Relaxed point defects in CsTeAg (P-1)

Each is one defect in a periodic cell, named by the atoms that it adds and removes. Nearby atoms may have rearranged, and its site needn't be the most stable one. Unless it was free, the lattice is the bulk crystal's, which may come from another functional.

Cs in place of one Te atom (Ag18Cs19Te17, charge +2, atomic moments summing to 0.4 μB), loosely relaxed in r2SCAN+rVV10:
54
Lattice="6.3804 -4.7412 7.7804 6.4533 9.2049 -0.0036 -3.2596 8.9361 15.5613" pbc="T T T"
Ag 5.281 8.347 1.134
Ag 1.214 0.732 1.165
Cs 2.629 5.956 2.738
Cs 0.12 2.042 3.947
Te 4.863 3.695 4.789
Cs 6.855 7.493 4.856
Cs 4.861 -0.172 5.155
Te 9.887 5.444 5.846
Ag 2.269 3.743 6.021
Ag 4.343 5.653 6.542
Cs 8.12 2.287 6.579
Cs 4.888 11.799 7.237
Te 2.008 1.096 7.326
Ag 4.469 2.91 7.553
Ag 5.152 -3.071 7.76
Ag 1.753 6.057 7.865
Te 4.131 7.898 7.939
Te 7.319 -1.373 8.073
Ag 1.915 3.255 8.909
Cs 7.747 6.664 8.952
Ag 3.993 5.356 9.474
Te 5.997 3.485 9.724
Cs 4.372 0.169 10.173
Cs 1.477 9.059 10.429
Te 1.323 5.193 10.614
Cs 5.884 10.236 10.731
Te 8.238 7.95 12.712
Te -1.543 8.071 12.66
Cs 3.677 3.24 12.824
Cs 7.909 4.275 13.012
Cs 4.798 13.475 13.064
Te 6.548 0.732 13.455
Te 3.505 9.868 13.562
Ag 5.494 7.975 13.855
Cs 1.719 6.725 14.348
Ag 7.742 9.939 14.414
Te 5.317 5.523 15.428
Ag 4.486 16.393 15.369
Te 2.073 14.814 15.501
Ag 7.611 7.286 15.614
Ag 5.129 10.461 15.641
Te 7.41 12.248 15.705
Cs 4.502 1.856 16.747
Cs 1.473 11.013 16.68
Ag 5.036 7.783 16.819
Ag 7.235 9.859 17.388
Te -0.387 7.768 17.587
Te 9.133 7.935 17.784
Cs 4.739 13.433 18.062
Cs 2.543 5.443 18.315
Te 4.601 9.742 18.529
Cs 6.951 7.646 20.66
Ag 8.642 12.493 21.562
Ag 4.316 5.523 21.799

Ag in place of one Te atom (Ag19Cs18Te17, charge -1), relaxed in r2SCAN+rVV10:
54
Lattice="6.3804 -4.7412 7.7804 6.4533 9.2049 -0.0036 -3.2596 8.9361 15.5613" pbc="T T T"
Ag 5.262 8.157 1.132
Ag 0.852 0.765 1.64
Cs 2.655 5.803 2.754
Te 4.936 3.636 4.868
Cs 6.932 7.927 4.88
Cs 4.875 -0.178 5.226
Te 9.853 5.577 5.764
Ag 2.271 3.595 6.029
Cs 8.209 2.35 6.591
Ag 4.454 5.609 6.583
Cs 4.972 11.531 6.679
Te 2.146 1.08 7.576
Ag 4.491 2.868 7.661
Ag 11.549 5.969 7.921
Ag 1.9 6.076 7.912
Te 7.407 -1.275 7.984
Te 4.238 7.85 8.027
Ag 1.951 3.339 8.982
Cs 7.878 6.62 8.953
Ag 4.107 5.336 9.542
Te 6.093 3.453 9.789
Te 2.877 12.64 9.802
Cs 4.716 -0.119 10.36
Cs 1.499 9.113 10.361
Cs 5.866 10.31 10.612
Te 1.427 5.282 10.718
Ag 11.082 5.378 10.728
Te -1.497 8.118 12.621
Te 8.151 8.069 12.645
Cs 3.728 3.125 12.79
Cs 8.079 4.28 13.008
Cs 4.795 13.557 13.051
Te 6.669 0.753 13.579
Te 3.483 9.958 13.552
Ag 5.459 8.063 13.813
Ag 7.615 10.049 14.346
Cs 1.687 6.798 14.42
Te 5.335 5.55 15.351
Ag 7.666 7.33 15.447
Te 2.1 14.678 15.407
Ag 4.455 16.595 15.447
Ag 5.085 10.534 15.678
Te 7.439 12.314 15.756
Cs 4.579 1.884 16.765
Ag 5.125 7.809 16.771
Cs 1.358 11.083 16.75
Ag 7.298 9.816 17.315
Te -0.286 7.903 17.57
Cs 4.714 13.602 18.116
Cs 2.585 5.544 18.381
Te 4.628 9.785 18.48
Cs 6.868 7.576 20.591
Ag 8.636 12.601 21.646
Ag 4.328 5.338 22.15
